Relaxed structures from a DFT study of these cases, among others:
- the reaction Al(acac)* + F* + Hacac(g) → Al(acac)2* + HF(g) at a top Al atom (originally bonded to 5 F) on α-AlF3(11-20)
- the reaction Al(acac)2* + F* → Al vacancy + AlF(acac)2(g) at a top Al atom (originally bonded to 5 F) on α-AlF3(11-20)
- the reaction Al* + 3 F* → Al vacancy + AlF3(g) at a top Al atom (originally bonded to 5 F) on α-AlF3(11-20)
- the reaction Al* + 3 F* + 2 Hacac(g) → Al vacancy + AlF(acac)2(g) + 2 HF(g) at a top Al atom (originally bonded to 5 F) on α-AlF3(11-20)
- the vacancy left by removing a top Al atom (originally bonded to 5 F) and 3 F on α-AlF3(11-20)
- the etch reaction AlF3(s) + 2 Hacac(g) → AlF(acac)2(g) + 2 HF(g) of bulk AlF3 (R-3c)
- the reaction Al(acac)* + F* + Sn(acac)2(g) → Al(acac)2* + SnF(acac)(g) at a top Al atom (originally bonded to 5 F) on α-AlF3(11-20)
- the reaction Al* + 3 F* + 2 Sn(acac)2(g) → Al vacancy + AlF(acac)2(g) + 2 SnF(acac)(g) at a top Al atom (originally bonded to 5 F) on α-AlF3(11-20)

They can include metastable forms and reference structures, such as a clean host or a free molecule. Learned potentials proposed many of the starting structures, and made any amorphous part.

A slab (Al32C10F94H14O4), relaxed in r2SCAN+rVV10 with the first 20 atoms held:
154
Lattice="11.8504 0 0 4.3882 11.694 0 0 0 30" pbc="T T F"
F 0.965 1.328 6.005
F 8.915 1.521 6.021
F 5.028 4.251 6.005
F 12.96 4.435 6.013
F 9.062 7.156 6.022
F 5.164 7.356 6.008
F 13.143 10.1 6.006
F 9.213 10.267 6
F 6.961 2.878 6.901
F 11.018 5.801 6.902
F 15.077 8.724 6.902
F 7.287 11.648 6.902
Al 1.901 1.391 7.354
Al 7.961 1.445 7.357
Al 5.964 4.315 7.354
Al 12.016 4.366 7.356
Al 10.017 7.234 7.358
Al 4.225 7.288 7.354
Al 8.283 10.21 7.353
Al 14.081 10.161 7.354
F 12.882 2.877 7.974
F 5.094 5.802 7.973
F 9.155 8.725 7.972
F 13.21 11.648 7.972
F 6.496 0.765 8.131
F 3.369 2.065 8.118
F 10.553 3.687 8.136
F 7.425 4.992 8.136
F 2.757 6.615 8.118
F 11.483 7.917 8.127
F 6.826 9.535 8.155
F 15.537 10.836 8.156
F 5.381 3.415 8.744
F 12.596 5.265 8.747
F 1.317 0.498 8.757
F 8.547 2.328 8.768
F 9.431 6.35 8.767
F 4.807 8.181 8.758
F 13.494 9.274 8.76
F 8.874 11.099 8.758
F 3.064 4.341 9.187
F 11.184 10.188 9.234
F 10.859 1.415 9.252
F 7.116 7.261 9.251
Al 3.95 2.856 9.645
Al 14.028 5.825 9.646
Al 9.973 2.907 9.674
Al 8.004 5.771 9.672
Al 6.221 8.742 9.687
Al 12.07 8.698 9.661
Al 16.143 11.629 9.689
Al 10.295 11.677 9.663
F 4.931 1.417 10.116
F 8.989 4.339 10.129
F 13.045 7.263 10.117
F 5.258 10.186 10.142
F 7.311 0.597 10.585
F 2.557 2.234 10.57
F 11.373 3.527 10.589
F 6.608 5.148 10.591
F 3.57 6.447 10.572
F 10.659 8.082 10.572
F 7.628 9.366 10.607
F 14.738 11.005 10.612
F 4.564 3.713 11.101
F 13.418 4.967 11.102
F 0.554 0.776 11.163
F 9.353 2.064 11.165
F 8.621 6.614 11.163
F 5.573 7.903 11.164
F 12.683 9.539 11.157
F 9.68 10.835 11.158
F 6.979 2.879 11.578
F 10.998 5.797 11.565
F 15.05 8.717 11.632
F 7.315 11.656 11.629
Al 10.045 7.23 12.044
Al 1.977 1.43 12.084
Al 7.933 1.448 12.056
Al 5.953 4.288 12.057
Al 12.027 4.393 12.053
Al 4.15 7.25 12.087
Al 8.276 10.214 12.068
Al 14.086 10.155 12.073
F 12.896 2.895 12.504
F 5.083 5.786 12.504
F 9.165 8.722 12.5
F 13.203 11.651 12.506
F 6.53 0.876 13.01
F 3.372 2.001 13.01
F 10.61 3.807 13.001
F 7.367 4.877 13.011
F 2.756 6.68 13.014
F 11.461 7.8 12.976
F 6.881 9.63 13.028
F 15.481 10.74 13.034
F 5.384 3.419 13.485
F 12.592 5.263 13.485
F 1.353 0.589 13.569
F 8.529 2.229 13.601
F 9.458 6.453 13.593
F 4.776 8.09 13.572
F 13.496 9.387 13.62
F 8.86 10.98 13.617
F 10.861 1.425 13.793
F 3.062 4.341 13.835
F 7.124 7.259 13.798
F 11.187 10.189 13.793
Al 9.987 2.911 14.365
Al 8.005 5.777 14.368
Al 6.21 8.72 14.369
Al 12.04 8.679 14.375
Al 10.304 11.678 14.391
Al 16.157 11.656 14.368
Al 3.94 2.904 14.523
Al 2.186 5.777 14.526
F 8.996 4.343 14.819
F 5.259 10.189 14.812
F 4.921 1.379 14.893
F 13.057 7.307 14.899
O 2.533 2.275 15.463
O 3.593 6.406 15.468
F 11.101 8.62 15.74
F 10.761 2.917 15.825
F 7.243 5.775 15.835
F 11.151 11.659 15.814
F 11.09 0.024 15.874
O 4.626 3.883 15.862
O 13.351 4.799 15.865
F 6.886 8.661 15.876
C 2.205 2.113 16.696
C 3.924 6.563 16.701
H 1.865 0.01 16.75
H 4.306 8.656 16.781
C 4.921 4.312 17.013
C 13.053 4.361 17.013
H 3.515 0.487 17.104
H 14.487 8.212 17.085
C 2.469 0.757 17.273
C 3.67 7.919 17.281
C 1.588 3.089 17.467
H 6.799 3.525 17.513
H 11.18 5.181 17.479
C 4.537 5.584 17.471
H 5.48 2.389 17.75
H 12.52 6.274 17.791
C 5.77 3.433 17.872
C 12.2 5.235 17.873
H 2.239 0.702 18.334
H 3.874 7.962 18.348
H 1.289 2.814 18.468
H 4.833 5.855 18.474
H 5.743 3.721 18.92
H 12.187 4.917 18.912

A slab (Al32C10F94H14O4), relaxed in r2SCAN+rVV10 with the first 20 atoms held:
154
Lattice="11.8504 0 0 4.3882 11.694 0 0 0 30" pbc="T T F"
F 0.965 1.328 6.005
F 8.915 1.521 6.021
F 5.028 4.251 6.005
F 12.96 4.435 6.013
F 9.062 7.156 6.022
F 5.164 7.356 6.008
F 13.143 10.1 6.006
F 9.213 10.267 6
F 6.961 2.878 6.901
F 11.018 5.801 6.902
F 15.077 8.724 6.902
F 7.287 11.648 6.902
Al 1.901 1.391 7.354
Al 7.961 1.445 7.357
Al 5.964 4.315 7.354
Al 12.016 4.366 7.356
Al 10.017 7.234 7.358
Al 4.225 7.288 7.354
Al 8.283 10.21 7.353
Al 14.081 10.161 7.354
F 12.884 2.877 7.973
F 5.094 5.801 7.971
F 9.154 8.725 7.973
F 13.21 11.649 7.974
F 6.491 0.772 8.128
F 3.362 2.066 8.142
F 10.554 3.685 8.138
F 7.427 4.999 8.137
F 2.767 6.613 8.142
F 11.488 7.918 8.108
F 15.539 10.839 8.15
F 6.822 9.534 8.153
F 13.493 9.263 8.741
F 1.316 0.504 8.764
F 8.544 2.327 8.767
F 5.38 3.423 8.757
F 12.601 5.257 8.752
F 9.448 6.345 8.763
F 4.804 8.173 8.763
F 8.865 11.108 8.753
F 3.073 4.341 9.229
F 7.132 7.274 9.25
F 11.17 10.19 9.199
F 10.86 1.416 9.257
Al 12.063 8.701 9.643
Al 3.956 2.855 9.666
Al 9.966 2.906 9.674
Al 8.027 5.79 9.673
Al 14.019 5.827 9.666
Al 6.213 8.736 9.694
Al 16.138 11.622 9.684
Al 10.293 11.672 9.655
F 4.932 1.417 10.123
F 8.983 4.339 10.129
F 13.039 7.264 10.115
F 5.255 10.185 10.14
F 10.66 8.084 10.549
F 7.305 0.6 10.579
F 2.567 2.242 10.615
F 11.363 3.527 10.592
F 6.6 5.181 10.563
F 3.542 6.425 10.634
F 7.613 9.391 10.596
F 14.748 11.004 10.615
F 13.405 4.96 11.122
F 12.682 9.58 11.084
F 9.671 10.838 11.146
F 0.545 0.759 11.177
F 9.35 2.065 11.166
F 4.59 3.688 11.154
F 8.66 6.62 11.158
F 5.569 7.884 11.17
F 6.995 2.901 11.57
F 11.016 5.802 11.581
F 15.086 8.715 11.59
F 7.329 11.692 11.677
Al 6.007 4.335 12.026
Al 1.935 1.422 12.097
Al 7.93 1.438 12.052
Al 12.003 4.389 12.057
Al 4.126 7.256 12.129
Al 10.094 7.263 12.068
Al 14.073 10.127 12.058
Al 8.271 10.204 12.06
F 12.86 2.883 12.511
F 5.074 5.783 12.519
F 9.157 8.723 12.475
F 13.21 11.649 12.493
F 7.421 4.928 12.949
F 11.51 7.854 12.941
F 6.499 0.939 13
F 10.598 3.793 13.018
F 6.847 9.65 12.999
F 3.278 2.066 13.098
F 2.723 6.72 13.135
F 15.446 10.723 13.074
F 13.494 9.192 13.435
F 12.604 5.202 13.514
F 1.333 0.62 13.627
F 8.505 2.228 13.602
F 5.513 3.511 13.556
F 9.495 6.449 13.584
F 4.786 8.072 13.599
F 8.859 10.935 13.604
F 7.149 7.288 13.747
F 11.308 10.351 13.682
F 10.825 1.403 13.836
F 3.154 4.388 13.917
Al 8.027 5.817 14.336
Al 4.095 2.946 14.416
Al 9.948 2.904 14.377
Al 6.232 8.732 14.363
Al 11.992 8.819 14.434
Al 10.288 11.65 14.357
Al 16.134 11.63 14.408
Al 13.942 5.778 14.605
F 4.856 1.36 14.768
F 8.972 4.356 14.81
F 5.248 10.17 14.825
O 12.634 7.162 15.224
F 10.467 8.615 15.182
O 3.398 6.523 15.627
O 12.937 9.748 15.739
F 7.182 5.799 15.762
F 6.983 8.688 15.833
F 10.674 2.892 15.864
O 13.428 4.584 15.883
F 10.925 11.611 15.881
F 11.188 0.081 15.957
F 3.99 3.251 16.038
H 11.254 5.192 16.222
C 12.15 7.144 16.484
H 10.196 6.531 16.71
C 11.184 6.075 16.846
C 3.565 6.37 16.898
C 12.912 9.424 16.962
C 1.967 4.526 17.104
H 5.585 6.955 17.105
H 4.435 8.277 17.226
C 12.426 8.158 17.366
C 4.608 7.235 17.51
H 2.007 2.504 17.635
H 12.241 3.196 17.628
H 14.244 10.925 17.609
C 2.859 5.444 17.661
C 1.427 3.393 17.902
H 11.264 5.797 17.897
C 13.316 10.46 17.945
H 12.552 11.244 17.926
H 12.124 8.029 18.396
H 4.632 7.148 18.593
H 3.1 5.355 18.71
H 1.532 3.558 18.972
H 13.415 10.063 18.952

A slab (Al32C10F94H14O4), relaxed in r2SCAN+rVV10 with the first 20 atoms held:
154
Lattice="11.8504 0 0 4.3882 11.694 0 0 0 30" pbc="T T F"
F 0.965 1.328 6.005
F 8.915 1.521 6.021
F 5.028 4.251 6.005
F 12.96 4.435 6.013
F 9.062 7.156 6.022
F 5.164 7.356 6.008
F 13.143 10.1 6.006
F 9.213 10.267 6
F 6.961 2.878 6.901
F 11.018 5.801 6.902
F 15.077 8.724 6.902
F 7.287 11.648 6.902
Al 1.901 1.391 7.354
Al 7.961 1.445 7.357
Al 5.964 4.315 7.354
Al 12.016 4.366 7.356
Al 10.017 7.234 7.358
Al 4.225 7.288 7.354
Al 8.283 10.21 7.353
Al 14.081 10.161 7.354
F 12.88 2.876 7.973
F 5.094 5.803 7.972
F 9.156 8.726 7.974
F 13.209 11.646 7.973
F 6.495 0.77 8.13
F 3.368 2.071 8.115
F 7.421 4.982 8.144
F 2.762 6.621 8.136
F 11.488 7.921 8.111
F 6.822 9.528 8.144
F 15.54 10.838 8.15
F 10.558 3.694 8.154
F 5.376 3.418 8.744
F 1.318 0.496 8.754
F 8.551 2.327 8.769
F 12.598 5.263 8.752
F 9.42 6.347 8.762
F 4.8 8.18 8.762
F 13.498 9.27 8.756
F 8.874 11.102 8.755
F 3.062 4.348 9.198
F 7.1 7.248 9.242
F 11.186 10.194 9.222
F 10.857 1.417 9.251
Al 3.945 2.858 9.649
Al 12.068 8.701 9.648
Al 9.975 2.907 9.685
Al 7.994 5.764 9.676
Al 14.024 5.828 9.658
Al 6.22 8.737 9.679
Al 16.144 11.629 9.683
Al 10.298 11.684 9.658
F 4.93 1.421 10.115
F 8.985 4.337 10.135
F 13.038 7.266 10.118
F 5.264 10.185 10.139
F 10.653 8.067 10.537
F 7.307 0.603 10.598
F 2.545 2.235 10.558
F 11.367 3.508 10.629
F 6.605 5.149 10.621
F 3.55 6.446 10.617
F 7.647 9.349 10.575
F 14.737 11.001 10.597
F 4.559 3.718 11.103
F 13.411 4.976 11.12
F 12.681 9.554 11.136
F 9.693 10.836 11.146
F 0.545 0.782 11.155
F 9.349 2.068 11.176
F 8.612 6.619 11.152
F 5.577 7.9 11.165
F 6.975 2.881 11.606
F 10.977 5.758 11.555
F 15.055 8.715 11.626
F 7.315 11.646 11.583
Al 10.05 7.215 12.015
Al 8.282 10.207 12.029
Al 1.975 1.416 12.076
Al 7.934 1.451 12.071
Al 5.934 4.282 12.089
Al 12.036 4.392 12.086
Al 4.162 7.27 12.109
Al 14.088 10.157 12.059
F 12.921 2.901 12.519
F 5.055 5.787 12.533
F 9.198 8.723 12.475
F 13.221 11.658 12.508
F 11.548 7.751 12.864
F 6.545 0.89 13.049
F 3.396 1.971 12.957
F 6.87 9.635 12.958
F 15.496 10.73 13.008
F 10.665 3.809 13.1
F 7.342 4.868 13.053
F 2.758 6.755 13.104
F 1.345 0.554 13.541
F 5.335 3.409 13.495
F 12.606 5.339 13.496
F 8.55 2.227 13.616
F 9.471 6.443 13.554
F 4.807 8.115 13.59
F 13.477 9.347 13.57
F 8.85 10.958 13.585
F 11.231 10.235 13.706
F 7.134 7.269 13.752
F 10.921 1.451 13.877
F 3.009 4.331 13.887
Al 11.949 8.691 14.268
Al 6.276 8.756 14.342
Al 9.972 2.902 14.43
Al 8.02 5.806 14.369
Al 10.267 11.65 14.383
Al 16.153 11.619 14.371
Al 3.874 2.82 14.53
Al 2.219 5.793 14.546
F 9.009 4.374 14.84
F 5.313 10.2 14.839
F 4.924 1.34 14.904
O 13.032 7.443 15.215
F 10.64 8.42 15.28
F 2.539 2.199 15.372
O 3.643 6.389 15.526
F 15.2 11.439 15.724
O 4.57 3.826 15.844
F 7.25 5.866 15.833
F 7.123 8.767 15.764
F 11.028 11.447 15.849
O 13.272 4.87 15.902
F 10.544 2.78 15.979
H 13.623 9.682 16.394
C 12.991 7.641 16.541
H 3.86 8.615 16.649
C 4.107 6.478 16.719
H 11.925 9.467 16.856
C 12.935 9.063 16.98
C 4.604 4.087 17.081
C 12.996 5.239 17.076
H 5.463 8.045 17.144
C 4.386 7.858 17.228
C 12.981 6.611 17.441
C 4.417 5.393 17.542
H 4.206 2.162 17.848
H 5.909 2.56 17.759
H 11.666 3.788 17.781
H 1.495 3.334 17.908
C 4.927 2.967 18.015
C 12.658 4.169 18.047
H 13.2 9.162 18.03
H 4.133 7.952 18.285
H 12.897 6.864 18.488
H 4.673 5.609 18.57
H 4.915 3.27 19.059
H 12.655 4.521 19.075
